Relaxed structures: C2/c Cu6Sn5(100) on Fm-3m VH2(110)

1 cell of Cu6Sn5(100) on 6 of VH2(110), with [010] along [1-1-1]; the film is strained by +4.3% and +0.1% in the plane and −1.6% along its normal. The learned potential PET-MAD placed the film on the substrate, for up to three pairs of terminations. DFT then relaxed up to 6 Å on each side of the interface, with the rest of the substrate held and the rest of the film rigid, and the same atoms of each slab alone.

The interface (36 Cu, 84 H, 30 Sn and 42 V atoms), relaxed in r2SCAN+rVV10:
192
Lattice="5.9139 4.1818 0 -5.9139 8.3635 0 0 0 38.4" pbc="T T F"
H -1.467 3.163 6.527
H 1.49 3.163 6.527
H 4.447 3.163 6.527
H -1.47 5.184 6.53
H 1.487 5.184 6.53
H 4.444 5.184 6.53
H -4.424 7.345 6.527
H -1.467 7.345 6.527
H 1.49 7.345 6.527
H -4.427 9.365 6.53
H -1.47 9.365 6.53
H 1.487 9.365 6.53
V -2.946 4.173 6.952
V 0.011 4.173 6.952
V 2.968 4.173 6.952
V -5.903 8.355 6.952
V -2.946 8.355 6.952
V 0.011 8.355 6.952
V 1.476 2.089 8.019
V -1.48 6.271 8.019
V 1.476 6.271 8.019
V 4.433 6.271 8.019
V -1.48 10.453 8.019
V 1.477 10.453 8.019
H -0.001 1.143 8.166
H -0.001 3.031 8.172
H 2.955 3.031 8.172
H -2.958 5.325 8.166
H -0.001 5.325 8.166
H 2.956 5.325 8.166
H -2.958 7.213 8.172
H -0.001 7.213 8.172
H 2.955 7.213 8.172
H -2.958 9.507 8.166
H -0.001 9.507 8.166
H -0.001 11.395 8.172
H 1.478 1.062 9.549
H -1.479 3.116 9.549
H 1.478 3.116 9.549
H -1.479 5.243 9.549
H 1.478 5.243 9.549
H 4.435 5.243 9.549
H -4.436 7.298 9.549
H -1.479 7.298 9.549
H 1.478 7.298 9.549
H -1.479 9.425 9.549
H 1.478 9.425 9.549
H -1.479 11.48 9.549
V -0.001 4.182 9.561
V 2.956 4.182 9.561
V 5.913 4.182 9.561
V -2.958 8.364 9.561
V -0.001 8.364 9.561
V 2.956 8.364 9.561
H 0 1.045 11.013
V -1.478 2.091 11.013
V 1.478 2.091 11.013
H 0 3.136 11.013
H 2.957 3.136 11.013
H -2.957 5.227 11.013
H 0 5.227 11.013
H 2.957 5.227 11.013
V -4.435 6.273 11.013
V -1.478 6.273 11.013
V 1.478 6.273 11.013
H -2.957 7.318 11.013
H 0 7.318 11.013
H 2.957 7.318 11.013
H -2.957 9.409 11.013
H 0 9.409 11.013
V -1.478 10.454 11.013
H 0 11.5 11.013
H -1.481 3.131 12.505
H 1.483 3.156 12.466
V -2.951 4.18 12.499
V -0.004 4.181 12.489
V 2.964 4.183 12.497
V 5.911 4.179 12.478
H -1.473 5.23 12.493
H 1.48 5.223 12.492
H 4.437 5.239 12.505
H -4.433 7.335 12.463
H -1.481 7.316 12.491
H 1.489 7.303 12.497
V -2.951 8.365 12.5
V 0.006 8.36 12.479
H -4.431 9.386 12.458
H -1.477 9.424 12.504
H 1.487 9.392 12.466
H -1.478 11.484 12.505
H -0.001 1.086 13.917
V 1.496 2.084 13.894
H 0.004 3.098 13.935
V -4.421 6.275 13.906
H 0.014 7.231 13.875
H -0.002 9.456 13.904
H 0.001 11.473 13.932
V -1.48 2.101 14.005
H 2.968 3.137 13.979
H -2.959 5.246 13.971
H 0.01 5.214 13.978
H 2.963 5.238 13.973
V 1.498 6.25 13.985
V -1.482 6.271 13.975
H -2.959 7.314 13.981
H 2.952 7.318 13.999
H -2.957 9.394 14.007
V -1.483 10.455 14.013
V -0.078 8.322 15.223
H 1.51 3.19 15.278
V 5.852 4.184 15.329
H 1.415 9.397 15.332
H 1.449 1.027 15.372
V -0.013 4.12 15.4
V -2.965 4.231 15.428
V 3.017 4.205 15.428
H -1.458 5.221 15.427
H -4.494 7.261 15.431
H 1.455 7.304 15.42
H -1.5 3.114 15.525
H 1.483 5.174 15.497
H -1.52 7.253 15.55
V -3.011 8.33 15.47
H -1.513 9.347 15.497
H 4.446 5.293 15.577
H -1.472 11.485 15.557
Cu 1.264 6.172 16.819
Cu -1.218 10.3 16.872
Sn 2.084 2.394 17.243
Sn 1.135 8.772 17.566
Sn -0.92 4.788 17.838
Sn -5.324 7.804 17.893
Cu -0.313 2.129 18.037
Cu -3.034 6.421 18.029
Sn 3.154 5.457 18.591
Sn -1.693 8.488 18.892
Cu 0.823 6.715 19.207
Cu -1.963 11.125 19.185
Cu -1.129 3.238 20.078
Cu 5.325 4.694 20.082
Cu -1.503 6.066 20.102
Cu -3.966 7.459 20.146
Sn 1.558 2.048 20.236
Sn 2.238 8.763 20.294
Cu 3.155 3.984 21.185
Sn 0.664 5.018 21.224
Cu -0.128 7.902 21.219
Sn -0.309 10.642 21.268
Cu -1.881 4.441 22.169
Cu -4.804 8.647 22.166
Sn 4.595 5.939 22.382
Sn -2.459 7.228 22.381
Sn 2.85 2.128 23.159
Sn 1.708 7.601 23.157
Cu 2.271 4.915 23.37
Cu -0.719 9.072 23.371
Cu 0.469 1.447 24.348
Sn -0.3 4.257 24.31
Cu -2.767 5.435 24.349
Sn 0.762 11.272 24.307
Cu 1.93 3.293 25.43
Sn 4.066 4.806 25.43
Cu 1.428 6.071 25.43
Sn -1.214 7.339 25.43
Cu 0.923 8.851 25.432
Cu -1.529 10.251 25.43
Cu -0.292 2.523 26.515
Cu -3.53 6.515 26.512
Sn 3.153 7.888 26.555
Sn -3.822 9.237 26.555
Cu 3.546 2.995 27.477
Cu 0.662 7.232 27.479
Sn 1.105 4.539 27.728
Sn 0.022 10.044 27.729
Sn 5.239 4.862 28.399
Sn -1.663 6.26 28.398
Cu -1.203 3.517 28.686
Cu -4.16 7.695 28.684
Cu 2.883 4.196 29.581
Cu -0.244 8.252 29.582
Sn 2.186 7.24 29.746
Sn -2.887 9.928 29.743
Cu 4.359 5.982 30.646
Cu -2.421 7.463 30.648
Cu 0.688 0.509 30.669
Cu -1.956 4.913 30.667
Sn 0.469 3.42 30.832
Sn 1.292 10.274 30.835
Cu -1.052 9.437 31.547
Cu 2.047 5.348 31.556
Sn 4.339 3.654 31.915
Sn -0.217 6.697 31.909

The strained slab of C2/c Cu6Sn5(100) alone (36 Cu and 30 Sn atoms), relaxed in r2SCAN+rVV10:
66
Lattice="5.9139 4.1818 0 -5.9139 8.3635 0 0 0 28" pbc="T T F"
Sn 2.313 3.044 6.566
Sn 1.054 8.431 6.566
Cu 1.429 5.609 6.678
Cu -1.071 10.12 6.677
Sn -0.954 4.744 7.242
Sn -5.37 7.893 7.24
Cu -0.065 2.157 7.668
Cu -3.227 6.193 7.668
Sn 3.288 5.562 8.438
Sn -1.641 8.349 8.437
Cu 0.714 6.759 8.697
Cu -1.911 11.175 8.7
Sn 1.673 2.044 9.648
Cu -1.08 3.314 9.604
Cu -3.979 7.534 9.603
Sn 2.215 8.699 9.648
Cu 5.464 4.644 9.676
Cu -1.502 5.992 9.678
Sn 0.723 5.038 10.744
Sn -0.291 10.594 10.744
Cu 3.208 3.951 10.762
Cu -0.097 7.889 10.758
Cu -1.855 4.434 11.678
Cu -4.778 8.641 11.675
Sn 4.622 5.933 11.892
Sn -2.433 7.221 11.891
Sn 2.876 2.122 12.669
Sn 1.734 7.595 12.666
Cu 2.297 4.909 12.88
Cu -0.692 9.065 12.881
Sn -0.274 4.25 13.82
Sn 0.789 11.265 13.817
Cu 0.496 1.44 13.858
Cu -2.741 5.428 13.858
Cu 1.957 3.286 14.939
Sn 4.092 4.799 14.939
Cu 1.454 6.064 14.94
Sn -1.187 7.333 14.94
Cu 0.949 8.845 14.941
Cu -1.503 10.245 14.94
Cu -0.266 2.517 16.025
Cu -3.503 6.508 16.022
Sn 3.18 7.882 16.065
Sn -3.795 9.231 16.064
Cu 3.573 2.988 16.987
Cu 0.689 7.225 16.989
Sn 1.132 4.532 17.238
Sn 0.048 10.037 17.239
Sn 5.265 4.855 17.909
Sn -1.637 6.254 17.907
Cu -1.177 3.511 18.195
Cu -4.133 7.688 18.194
Cu 2.91 4.189 19.091
Cu -0.218 8.245 19.092
Sn 2.212 7.233 19.256
Sn -2.861 9.922 19.253
Cu -1.93 4.907 20.177
Cu 4.386 5.976 20.155
Cu -2.395 7.457 20.157
Cu -5.199 8.865 20.179
Sn 0.495 3.413 20.342
Sn 1.318 10.268 20.345
Cu 2.073 5.341 21.066
Cu -1.026 9.431 21.057
Sn 4.366 3.647 21.424
Sn -0.191 6.69 21.419

The interface (36 Cu, 84 H, 30 Sn and 42 V atoms), relaxed in r2SCAN+rVV10:
192
Lattice="5.9139 4.1818 0 -5.9139 8.3635 0 0 0 38.4" pbc="T T F"
H -1.467 3.163 6.583
H 1.49 3.163 6.583
H 4.447 3.163 6.583
H -1.47 5.184 6.586
H 1.487 5.184 6.586
H 4.444 5.184 6.586
H -4.424 7.345 6.583
H -1.467 7.345 6.583
H 1.49 7.345 6.583
H -4.427 9.365 6.586
H -1.47 9.365 6.586
H 1.487 9.365 6.586
V -2.946 4.173 7.008
V 0.011 4.173 7.008
V 2.968 4.173 7.008
V -5.903 8.355 7.008
V -2.946 8.355 7.008
V 0.011 8.355 7.008
V 1.476 2.089 8.075
V -1.48 6.271 8.075
V 1.476 6.271 8.075
V 4.433 6.271 8.075
V -1.48 10.453 8.075
V 1.477 10.453 8.075
H -0.001 1.143 8.223
H -0.001 3.031 8.228
H 2.955 3.031 8.228
H -2.958 5.325 8.223
H -0.001 5.325 8.223
H 2.956 5.325 8.223
H -2.958 7.213 8.228
H -0.001 7.213 8.228
H 2.955 7.213 8.228
H -2.958 9.507 8.223
H -0.001 9.507 8.223
H -0.001 11.395 8.228
H 1.478 1.062 9.605
H -1.479 3.116 9.605
H 1.478 3.116 9.605
V -0.001 4.182 9.617
V 2.956 4.182 9.617
V 5.913 4.182 9.617
H -1.479 5.243 9.605
H 1.478 5.243 9.605
H 4.435 5.243 9.605
H -4.436 7.298 9.605
H -1.479 7.298 9.605
H 1.478 7.298 9.605
V -2.958 8.364 9.617
V -0.001 8.364 9.617
V 2.956 8.364 9.617
H -1.479 9.425 9.605
H 1.478 9.425 9.605
H -1.479 11.48 9.605
H 0 1.045 11.07
V -1.478 2.091 11.07
V 1.478 2.091 11.07
H 0 3.136 11.07
H 2.957 3.136 11.07
H -2.957 5.227 11.07
H 0 5.227 11.07
H 2.957 5.227 11.07
V -4.435 6.273 11.07
V -1.478 6.273 11.07
V 1.478 6.273 11.07
H -2.957 7.318 11.07
H 0 7.318 11.07
H 2.957 7.318 11.07
H -2.957 9.409 11.07
H 0 9.409 11.07
V -1.478 10.454 11.07
H 0 11.5 11.07
H 4.435 3.166 12.519
V 0 4.176 12.534
H -1.482 5.205 12.518
H 1.481 7.319 12.548
H -1.474 7.356 12.504
V 2.959 8.349 12.55
V -2.965 8.37 12.524
H -1.475 9.398 12.524
H 1.495 9.406 12.549
H 1.474 1.058 12.554
H -1.478 3.122 12.555
H 1.484 3.139 12.55
V 2.958 4.195 12.55
H 1.477 5.234 12.552
H 4.447 5.229 12.554
H -4.44 7.31 12.555
V -5.906 8.368 12.555
V 0.013 8.373 12.551
V -1.492 6.298 13.935
V -1.455 2.075 14.041
V 1.473 2.102 14.038
H -0.001 3.11 13.998
H 2.95 3.157 14.028
H -2.95 5.207 14.045
H -0.008 5.277 13.965
H 2.963 5.261 14.013
V -4.42 6.251 14.039
V 1.472 6.292 14.036
H -2.961 7.313 13.985
H -0.001 7.325 14.016
H 2.982 7.297 14.038
H 0.012 9.433 14.01
H -2.955 9.466 13.96
V -1.466 10.477 13.959
H 0.032 11.482 14.028
H 0.019 1.036 14.062
H 4.467 3.194 15.382
V -0.075 4.209 15.374
H -1.511 5.245 15.354
H -1.475 7.367 15.424
V -2.968 8.423 15.38
H -1.439 9.425 15.404
V -2.903 4.124 15.531
V 2.964 4.241 15.489
H 1.427 5.261 15.51
H -4.357 7.261 15.526
V -5.819 8.322 15.501
V 0.058 8.399 15.45
H 1.494 1.12 15.585
H -1.436 3.05 15.607
H 1.415 3.172 15.6
H 4.511 5.229 15.59
H 1.497 7.277 15.567
H 1.565 9.432 15.638
Sn -2.384 10.802 17.354
Cu 1.314 3.916 17.481
Sn -1.422 5.619 17.505
Cu -1.568 8.222 17.495
Sn 2.661 6.117 17.907
Sn -4.157 7.732 17.934
Cu 2.04 8.856 17.899
Cu -0.933 3.088 18.041
Cu 5.131 4.64 18.004
Cu -0.093 10.122 18.277
Sn 1.046 2.094 19.404
Cu 0.375 5.039 19.397
Sn 0.172 7.734 19.409
Cu -2.376 9.348 19.515
Cu 4.38 5.79 20.152
Cu 1.55 10.01 20.176
Sn -2.06 4.354 20.384
Sn -0.951 11.465 20.459
Sn 2.186 4.743 21.227
Sn -2.679 7.536 21.283
Cu 2.658 2.069 21.516
Cu -0.296 6.197 21.499
Sn 0.095 1.409 22.366
Cu 3.542 6.769 22.405
Sn 1.157 8.424 22.363
Cu 0.864 11.144 22.404
Cu 1.823 3.223 23.487
Sn -0.819 4.491 23.487
Cu 1.318 6.003 23.488
Cu -1.134 7.403 23.487
Cu -3.588 8.808 23.486
Sn -1.453 10.321 23.486
Sn 3.549 5.04 24.611
Sn -3.427 6.389 24.611
Cu 2.779 7.848 24.568
Cu 0.103 12.221 24.571
Cu 0.979 4.38 25.547
Cu -1.944 8.586 25.545
Sn 1.541 1.697 25.761
Sn 0.401 7.167 25.76
Sn -1.346 3.359 26.535
Sn -0.204 10.431 26.538
Cu 5.131 4.854 26.749
Cu 2.141 9.011 26.75
Sn 2.558 4.272 27.718
Cu 0.052 5.348 27.672
Sn -2.366 7.064 27.717
Cu -2.549 9.785 27.673
Cu -2.204 4.607 28.76
Cu 4.36 6.02 28.822
Sn 1.575 7.241 28.837
Sn -4.838 8.976 28.836
Cu 1.294 10.128 28.822
Cu -1.094 11.66 28.76
Cu 2.609 2.556 29.765
Cu -0.768 6.444 29.766
Sn -0.02 3.754 30.054
Sn -1.016 9.317 30.055
Cu 3.348 7.113 30.802
Cu 0.605 11.446 30.802
Sn 4.302 4.573 31.159
Sn -3.233 5.515 31.159
Cu 1.896 3.771 31.747
Cu -1.676 7.517 31.75
Sn 0.943 6.335 31.853
Sn -3.771 9.274 31.853

The strained slab of C2/c Cu6Sn5(100) alone (36 Cu and 30 Sn atoms), relaxed in r2SCAN+rVV10:
66
Lattice="5.9139 4.1818 0 -5.9139 8.3635 0 0 0 28" pbc="T T F"
Sn 3.446 2.635 6.605
Sn -1.05 5.731 6.605
Cu 1.214 4.035 6.961
Cu -1.625 8.304 6.958
Sn 2.759 5.998 7.616
Sn -3.989 7.497 7.615
Cu 5.207 4.465 7.847
Cu 2.55 8.86 7.847
Cu -1.119 3.416 7.859
Cu -0.263 10.293 7.861
Sn 1.038 2.168 8.799
Sn 0.19 7.844 8.801
Cu 0.377 5.198 8.93
Cu -2.441 9.476 8.931
Cu 4.424 5.868 9.801
Cu 1.491 10.066 9.801
Sn -1.989 4.498 10.121
Sn -0.995 11.474 10.122
Sn 2.151 4.823 10.771
Sn -2.68 7.677 10.772
Cu 2.588 2.126 11.038
Cu -0.285 6.365 11.04
Sn 0.099 1.478 11.942
Sn 1.161 8.493 11.939
Cu 3.546 6.838 11.981
Cu 0.868 11.213 11.98
Cu 1.827 3.292 13.063
Sn -0.815 4.56 13.062
Cu 1.322 6.073 13.064
Cu -1.131 7.473 13.062
Cu -3.585 8.877 13.062
Sn -1.449 10.39 13.062
Cu 2.783 7.917 14.144
Cu 0.107 12.29 14.147
Sn 3.552 5.109 14.187
Sn -3.423 6.458 14.187
Cu 0.983 4.449 15.123
Cu -1.94 8.656 15.12
Sn 1.545 1.766 15.336
Sn 0.405 7.236 15.336
Sn -1.342 3.428 16.111
Sn -0.201 10.5 16.114
Cu 5.135 4.923 16.325
Cu 2.145 9.08 16.326
Cu 0.055 5.417 17.248
Cu -2.545 9.854 17.249
Sn 2.562 4.341 17.294
Sn -2.362 7.133 17.293
Cu -2.2 4.676 18.336
Cu -1.09 11.73 18.336
Cu 4.364 6.089 18.398
Sn 1.579 7.31 18.413
Sn -4.834 9.045 18.412
Cu 1.298 10.197 18.398
Cu 2.613 2.625 19.341
Cu -0.764 6.513 19.342
Sn -0.017 3.823 19.63
Sn -1.012 9.386 19.631
Cu 3.352 7.182 20.378
Cu 0.609 11.515 20.378
Sn 4.306 4.642 20.735
Sn -3.23 5.584 20.735
Cu 1.9 3.84 21.323
Cu -1.672 7.586 21.326
Sn 0.947 6.404 21.429
Sn -3.768 9.343 21.428

The interface (36 Cu, 84 H, 30 Sn and 42 V atoms), relaxed in r2SCAN+rVV10:
192
Lattice="5.9139 4.1818 0 -5.9139 8.3635 0 0 0 40.32" pbc="T T F"
H -1.467 3.163 7.416
H 1.49 3.163 7.416
H 4.447 3.163 7.416
H -1.47 5.184 7.42
H 1.487 5.184 7.42
H 4.444 5.184 7.42
H -4.424 7.345 7.416
H -1.467 7.345 7.416
H 1.49 7.345 7.416
H -4.427 9.365 7.42
H -1.47 9.365 7.42
H 1.487 9.365 7.42
V -2.946 4.173 7.842
V 0.011 4.173 7.842
V 2.968 4.173 7.842
V -5.903 8.355 7.842
V -2.946 8.355 7.842
V 0.011 8.355 7.842
V 1.476 2.089 8.909
V -1.48 6.271 8.909
V 1.476 6.271 8.909
V 4.433 6.271 8.909
V -1.48 10.453 8.909
V 1.477 10.453 8.909
H -0.001 1.143 9.056
H -0.001 3.031 9.062
H 2.955 3.031 9.062
H -2.958 5.325 9.056
H -0.001 5.325 9.056
H 2.956 5.325 9.056
H -2.958 7.213 9.062
H -0.001 7.213 9.062
H 2.955 7.213 9.062
H -2.958 9.507 9.056
H -0.001 9.507 9.056
H -0.001 11.395 9.062
H 1.478 1.062 10.439
H -1.479 3.116 10.439
H 1.478 3.116 10.439
H -1.479 5.243 10.439
H 1.478 5.243 10.439
H 4.435 5.243 10.439
H -4.436 7.298 10.439
H -1.479 7.298 10.439
H 1.478 7.298 10.439
H -1.479 9.425 10.439
H 1.478 9.425 10.439
H -1.479 11.48 10.439
V -0.001 4.182 10.45
V 2.956 4.182 10.45
V 5.913 4.182 10.45
V -2.958 8.364 10.45
V -0.001 8.364 10.45
V 2.956 8.364 10.45
H 0 1.045 11.903
V -1.478 2.091 11.903
V 1.478 2.091 11.903
H 0 3.136 11.903
H 2.957 3.136 11.903
H -2.957 5.227 11.903
H 0 5.227 11.903
H 2.957 5.227 11.903
V -4.435 6.273 11.903
V -1.478 6.273 11.903
V 1.478 6.273 11.903
H -2.957 7.318 11.903
H 0 7.318 11.903
H 2.957 7.318 11.903
H -2.957 9.409 11.903
H 0 9.409 11.903
V -1.478 10.454 11.903
H 0 11.5 11.903
H -4.439 7.35 13.343
H -1.463 3.136 13.385
H 1.48 3.16 13.359
V 0.007 4.196 13.386
V 2.963 4.181 13.383
V 5.902 4.185 13.361
H -1.475 5.233 13.383
H 1.492 5.231 13.389
H 4.429 5.237 13.391
H -1.484 7.316 13.383
H 1.473 7.307 13.389
V -0.007 8.345 13.38
V -2.953 8.371 13.378
V 2.96 8.356 13.358
H -4.435 9.397 13.357
H -1.471 9.401 13.381
H 1.47 9.383 13.352
H -1.486 11.485 13.391
H 0.011 1.099 14.796
V 1.507 2.103 14.798
H -2.968 5.296 14.768
H -2.976 7.309 14.844
H 2.96 7.258 14.79
V 1.442 10.471 14.777
H -0.026 11.484 14.816
V -1.472 2.099 14.88
H 2.985 3.13 14.873
H 0.014 3.154 14.87
H 2.974 5.219 14.889
H 0.007 5.252 14.859
V -1.483 6.288 14.867
V 1.494 6.259 14.875
H 0.018 7.301 14.882
H -2.952 9.403 14.864
H -0.019 9.383 14.881
V -1.48 10.419 14.876
V -2.961 4.2 16.128
H 1.445 9.355 16.13
H 1.53 3.168 16.245
V 5.865 4.226 16.203
H -4.415 9.398 16.24
V 0.044 4.22 16.338
V 3.036 4.161 16.345
H -4.497 7.308 16.319
V -2.962 8.331 16.289
H -1.497 3.168 16.412
H -1.488 5.251 16.362
H 1.558 5.259 16.441
H 4.439 5.306 16.442
H -1.491 7.266 16.422
H 1.513 7.285 16.401
V -0.005 8.31 16.371
H -1.448 11.437 16.352
H -1.463 9.409 16.493
Sn 0.558 2.367 18.21
Cu -1.676 4.178 18.308
Cu -4.661 8.181 18.332
Sn 1.821 9.618 18.276
Sn 4.441 3.453 18.798
Sn -0.13 6.36 18.778
Cu 1.988 4.559 18.924
Cu -0.685 9.069 18.909
Sn 3.598 6.445 20.049
Sn -2.772 8.01 20.075
Cu 0.206 0.939 20.317
Cu -0.195 3.968 20.289
Cu -2.458 5.262 20.33
Cu 0.695 10.918 20.281
Cu 1.292 5.801 21.141
Cu -1.504 10.11 21.139
Sn 1.978 2.893 21.256
Sn 0.989 8.49 21.277
Cu -0.581 2.257 22.233
Cu -3.434 6.491 22.229
Sn -1.029 5.064 22.501
Sn -0.027 12.075 22.498
Sn 3.03 5.451 23.169
Sn -1.742 8.342 23.171
Cu 3.593 2.765 23.383
Cu 0.604 6.922 23.384
Sn 1.022 2.107 24.322
Sn 2.085 9.122 24.32
Cu -1.445 3.285 24.361
Cu -4.122 7.661 24.361
Cu 2.75 3.921 25.443
Sn 0.109 5.189 25.443
Cu 2.245 6.702 25.444
Cu -0.207 8.101 25.443
Cu -2.661 9.506 25.442
Sn -0.526 11.019 25.442
Cu -2.207 4.365 26.525
Cu -4.884 8.737 26.527
Sn 4.476 5.739 26.567
Sn -2.499 7.087 26.567
Cu 1.906 5.079 27.504
Cu -1.017 9.285 27.501
Sn 2.468 2.395 27.717
Sn 1.328 7.865 27.716
Sn -0.383 4.081 28.459
Sn 0.69 11.108 28.461
Cu 0.197 1.38 28.675
Cu -2.87 5.48 28.675
Sn 3.516 5.038 29.655
Cu 1.059 6.107 29.686
Sn -1.51 7.754 29.656
Cu -1.706 10.426 29.688
Cu -1.197 5.31 30.628
Cu -0.196 12.29 30.628
Cu -0.595 2.623 30.667
Cu -3.779 6.636 30.669
Sn 1.88 1.412 30.996
Sn 2.455 8.084 30.991
Cu 3.539 3.365 31.744
Cu 0.063 7.179 31.745
Sn 1.146 4.54 32.013
Sn -0.246 9.819 32.008
Cu -1.374 3.828 32.639
Cu -4.654 7.779 32.638
Sn 5.076 5.347 32.942
Sn -2.314 6.397 32.943

The strained slab of C2/c Cu6Sn5(100) alone (36 Cu and 30 Sn atoms), relaxed in r2SCAN+rVV10:
66
Lattice="5.9139 4.1818 0 -5.9139 8.3635 0 0 0 28" pbc="T T F"
Sn 0.323 2.448 6.527
Sn -3.92 5.722 6.527
Cu -1.687 4.239 6.848
Cu -4.942 8.211 6.846
Sn 4.356 3.32 7.401
Sn -0.175 6.389 7.399
Cu 1.983 4.476 7.748
Cu -0.474 9.012 7.748
Sn 3.611 6.449 8.535
Sn -2.879 8.137 8.534
Cu 0.197 1.02 8.811
Cu -0.195 3.936 8.827
Cu -2.532 5.365 8.81
Cu 0.76 10.886 8.827
Sn 1.97 2.821 9.833
Cu 1.264 5.817 9.752
Sn 1.093 8.472 9.83
Cu -1.498 10.134 9.755
Cu -0.614 2.256 10.778
Cu -3.429 6.539 10.777
Sn -1.087 5.079 11.005
Sn -0.017 12.108 11.006
Sn 3.033 5.45 11.722
Sn -1.738 8.34 11.724
Cu 3.596 2.764 11.935
Cu 0.607 6.92 11.936
Sn 1.026 2.105 12.875
Cu -1.442 3.283 12.914
Cu -4.119 7.659 12.913
Sn 2.088 9.12 12.872
Cu 2.753 3.92 13.996
Sn 0.112 5.188 13.995
Cu 2.249 6.7 13.997
Cu -0.204 8.1 13.996
Cu -2.658 9.505 13.995
Sn -0.523 11.018 13.995
Cu -2.204 4.363 15.077
Sn 4.479 5.737 15.12
Sn -2.496 7.086 15.12
Cu -4.881 8.736 15.08
Cu 1.909 5.077 16.056
Cu -1.014 9.283 16.054
Sn 2.471 2.393 16.27
Sn 1.331 7.864 16.269
Sn -0.38 4.08 17.011
Sn 0.693 11.107 17.013
Cu 0.2 1.379 17.228
Cu -2.866 5.478 17.227
Sn 3.519 5.037 18.207
Cu 1.062 6.105 18.238
Sn -1.507 7.753 18.209
Cu -1.703 10.425 18.241
Cu -0.592 2.621 19.22
Cu -1.194 5.309 19.181
Cu -3.776 6.635 19.221
Cu -0.193 12.288 19.18
Sn 1.883 1.41 19.548
Sn 2.458 8.082 19.544
Cu 3.542 3.363 20.297
Cu 0.067 7.178 20.298
Sn 1.149 4.538 20.566
Sn -0.242 9.818 20.56
Cu -1.371 3.827 21.192
Cu -4.65 7.777 21.19
Sn 5.079 5.345 21.495
Sn -2.31 6.396 21.496
